Relaxed crystal structures

Nb8P8HS8 (Cmmm), no spin, relaxed in r2SCAN:
{"group": "Cmmm", "cell": {"a": 6.902, "b": 9.717, "c": 11.855}, "sites": [["H", "2a", 0, 0, 0], ["P", "4i", 0, 0.1561, 0], ["P", "4i", 0, 0.3831, 0], ["P", "8q", 0.2503, 0.119, 0.5], ["Nb", "8o", 0.2375, 0, 0.1227], ["Nb", "8n", 0, 0.2505, 0.3768], ["S", "8m", 0.25, 0.25, 0.2139], ["S", "4k", 0, 0, 0.289], ["S", "4l", 0, 0.5, 0.2826]]}

Nb8P8HS8 (Cmmm), no spin, relaxed in r2SCAN:
{"group": "Cmmm", "cell": {"a": 6.955, "b": 9.874, "c": 11.772}, "sites": [["H", "2a", 0, 0, 0], ["P", "4i", 0, 0.1527, 0], ["P", "4i", 0, 0.3789, 0], ["P", "8q", 0.25, 0.1242, 0.5], ["Nb", "8m", 0.25, 0.25, 0.1294], ["Nb", "4k", 0, 0, 0.3755], ["Nb", "4l", 0, 0.5, 0.3756], ["S", "8o", 0.2467, 0, 0.2102], ["S", "8n", 0, 0.2516, 0.2907]]}

Nb2Ru2Sb2H (Cm), no spin, relaxed in r2SCAN:
{"group": "Cm", "cell": {"a": 8.941, "b": 8.761, "c": 6.135, "beta": 90.25}, "sites": [["Nb", "2a", 0, 0, 0], ["Nb", "2a", 0.4666, 0, 0.9685], ["Nb", "4b", 0.2199, 0.2434, 0.4583], ["Ru", "2a", 0.2256, 0, 0.72], ["Ru", "2a", 0.712, 0, 0.6897], ["Ru", "4b", 0.4705, 0.2475, 0.2191], ["Sb", "2a", 0.4598, 0, 0.4678], ["Sb", "2a", 0.9759, 0, 0.4874], ["Sb", "4b", 0.2247, 0.2615, 0.9622], ["H", "2a", 0.1636, 0, 0.1677], ["H", "2a", 0.7172, 0, 0.4255]]}

Nb4Pt4Ga4H (Cmm2), no spin, relaxed in r2SCAN:
{"group": "Cmm2", "cell": {"a": 8.57, "b": 8.588, "c": 6.027}, "sites": [["Nb", "4d", 0.2513, 0, 0], ["Nb", "4e", 0, 0.2496, 0.4945], ["Pt", "2a", 0, 0, 0.7446], ["Pt", "2b", 0, 0.5, 0.7433], ["Pt", "4c", 0.25, 0.25, 0.247], ["Ga", "4d", 0.2498, 0, 0.496], ["Ga", "4e", 0, 0.2585, 0.999], ["H", "2a", 0, 0, 0.0384]]}

NbIrSn (Pnma), relaxed in r2SCAN:
{"group": "Pnma", "cell": {"a": 6.478, "b": 4.214, "c": 8.222}, "sites": [["Nb", "4c", 0.0079, 0.25, 0.1647], ["Sn", "4c", 0.1493, 0.25, 0.5854], ["Ir", "4c", 0.2269, 0.25, 0.9033]]}

NbIrSn (P-62m), relaxed in r2SCAN:
{"group": "P-62m", "cell": {"a": 7.011, "c": 3.876}, "sites": [["Nb", "3g", 0.6043, 0, 0.5], ["Sn", "3f", 0.269, 0, 0], ["Ir", "2c", "1/3", "2/3", 0], ["Ir", "1b", 0, 0, 0.5]]}
